Relaxed point defects in InBe2AgTe4 (I-4)

Each is one defect in a periodic cell, named by the atoms that it adds and removes. Nearby atoms may have rearranged, and its site needn't be the most stable one. Unless it was free, the lattice is the bulk crystal's, which may come from another functional.

One interstitial H atom (Ag6Be12HIn6Te24, charge +1), loosely relaxed in r2SCAN+rVV10:
49
Lattice="3.0396 -9.1189 -5.8941 3.0396 9.1189 -5.8941 9.1189 -3.0396 5.8941" pbc="T T T"
Ag 6.09 -3.066 -8.844
Be 9.16 -0.096 -8.755
Ag 5.718 3.307 -8.447
Te 4.584 -4.867 -7.41
Te 7.576 -1.295 -7.378
Te 4.552 1.145 -7.369
Be 6.146 -6.049 -5.962
In 9.146 -3.086 -5.883
In 3.06 -3.05 -5.906
Be 6.098 -0.05 -5.873
Be 12.141 -0.053 -5.893
Be 6.074 6.043 -5.886
In 9.137 2.981 -5.84
Te 4.972 -7.78 -4.539
Te 13.366 -4.652 -4.363
Te 7.331 -4.62 -4.382
Te 4.84 -1.531 -4.375
Te 10.914 -1.523 -4.377
Te 7.316 1.457 -4.372
Te 4.835 4.55 -4.389
H 3.93 -6.72 -3.649
Ag 9.123 -6.125 -2.953
Be 6.094 -3.069 -2.972
Be 12.125 -3.085 -2.961
Be 6.084 3.017 -2.961
Be 12.139 3.021 -2.961
Ag 3.042 -0.027 -2.95
Ag 9.119 -0.027 -2.931
Ag 9.112 6.063 -2.927
Te 10.612 -10.368 -1.514
Te 7.629 -7.905 -1.495
Te 4.602 -4.295 -1.466
Te 10.601 -4.324 -1.512
Te 1.551 -1.836 -1.521
Te 7.627 -1.837 -1.516
Te 4.554 1.759 -1.523
Te 10.627 1.763 -1.511
Te 7.631 4.242 -1.516
In 12.027 5.949 -0.086
Be 9.111 -3.082 -0.008
In 6.101 -0.039 -0.004
In 12.142 -0.036 0.024
Be 9.11 2.978 -0.017
Te 10.326 -7.61 1.455
Te 7.863 -4.546 1.52
Te 4.279 -1.568 1.504
Te 10.354 -1.589 1.511
Te 7.878 1.501 1.506
Be 9.13 -0.036 2.929

One interstitial H atom (Ag6Be12HIn6Te24, charge -1), loosely relaxed in r2SCAN+rVV10:
49
Lattice="3.0396 -9.1189 -5.8941 3.0396 9.1189 -5.8941 9.1189 -3.0396 5.8941" pbc="T T T"
Ag 6.014 2.999 -8.83
Ag 6.119 -3.027 -8.748
Te 4.536 -4.89 -7.44
Te 7.576 -1.173 -7.39
Te 4.466 1.304 -7.349
In 9.123 -3.069 -6.018
Be 6.047 -6.092 -5.925
Be 6.008 0.046 -5.947
Be 12.133 -0.035 -5.918
In 9.091 3.017 -5.913
In 3.032 9.074 -5.873
Te 7.29 -4.56 -4.454
Te 4.811 -7.569 -4.403
Te 4.806 -1.497 -4.436
Te 10.883 -1.53 -4.432
Te 7.244 1.53 -4.424
Te 4.841 4.63 -4.42
Te 13.422 -4.559 -4.34
Ag 9.033 -0.044 -3.075
Be 6.065 -9.112 -2.986
Ag 9.075 -6.055 -3.003
Be 6.042 -3.052 -3.007
Ag 3.014 -0.004 -2.981
Be 6.048 3.113 -2.972
Be 12.138 -3.013 -2.943
Ag 9.01 6 -2.925
Te 10.572 1.794 -1.728
Te 4.519 -4.299 -1.551
Te 7.58 -1.804 -1.56
Te 4.502 1.798 -1.553
Te 10.571 -10.447 -1.496
Te 7.617 -7.879 -1.54
Te 10.59 -4.294 -1.547
Te 1.521 -1.81 -1.544
Te 7.577 4.199 -1.476
In 12.15 -6.1 -0.054
Be 9.07 -3.062 -0.056
Be 3.039 -3.042 -0.042
In 6.06 0.015 -0.044
In 11.968 0.176 0.074
Be 9.918 2.356 0.553
H 10.806 1.52 1.23
Te 10.359 -7.629 1.449
Te 7.832 -4.523 1.462
Te 10.286 -1.605 1.479
Te 4.276 -1.533 1.471
Te 7.836 1.487 1.528
Be 9.121 -6.069 2.855
Be 9.023 -0.096 2.939

One interstitial H atom (Ag6Be12HIn6Te24, atomic moments summing to 0.7 μB), relaxed in r2SCAN+rVV10:
49
Lattice="3.0396 -9.1189 -5.8941 3.0396 9.1189 -5.8941 9.1189 -3.0396 5.8941" pbc="T T T"
Ag 6.139 -3.049 -8.9
Be 8.6 0.737 -8.111
Te 4.615 -4.846 -7.458
Te 4.624 1.229 -7.404
H 7.89 1.712 -7.398
Te 7.544 -1.273 -7.328
In 9.018 2.84 -6.061
Be 6.109 -6.078 -5.939
In 3.066 -3.076 -5.926
In 9.163 -3.052 -5.89
In 3.064 3.02 -5.896
Be 6.042 -0.061 -5.828
Te 4.924 -7.665 -4.506
Te 7.339 -4.595 -4.411
Te 13.414 -4.607 -4.394
Te 4.795 -1.533 -4.358
Te 10.968 -1.522 -4.391
Te 4.89 4.558 -4.422
Te 7.304 1.437 -4.33
Ag 3.097 -6.142 -3.04
Ag 9.188 -6.071 -3.032
Be 6.095 -3.057 -2.959
Ag 9.166 -0.029 -2.952
Be 12.194 -3.057 -2.932
Ag 3.031 0.011 -2.934
Be 6.106 3.027 -2.938
Te 10.648 -10.434 -1.561
Te 4.544 -4.288 -1.572
Te 1.555 -1.838 -1.551
Te 7.824 -7.931 -1.542
Te 10.642 -4.308 -1.529
Te 7.665 -1.834 -1.548
Te 4.567 1.78 -1.522
Te 10.648 1.777 -1.527
Te 7.664 4.294 -1.537
Be 9.2 -9.201 -0.013
Be 3.096 -3.054 -0.048
Be 9.11 -3.105 -0.017
In 6.078 -0.083 -0.021
Be 9.143 3.015 -0.028
In 12.167 6.004 -0.041
Te 7.834 -4.636 1.4
Te 7.904 1.495 1.443
Te 10.395 -7.657 1.475
Te 10.366 -1.581 1.471
Te 4.239 -1.537 1.46
Ag 6.089 -3.059 2.807
Be 9.114 -6.095 2.906
Be 9.14 -0.032 2.915
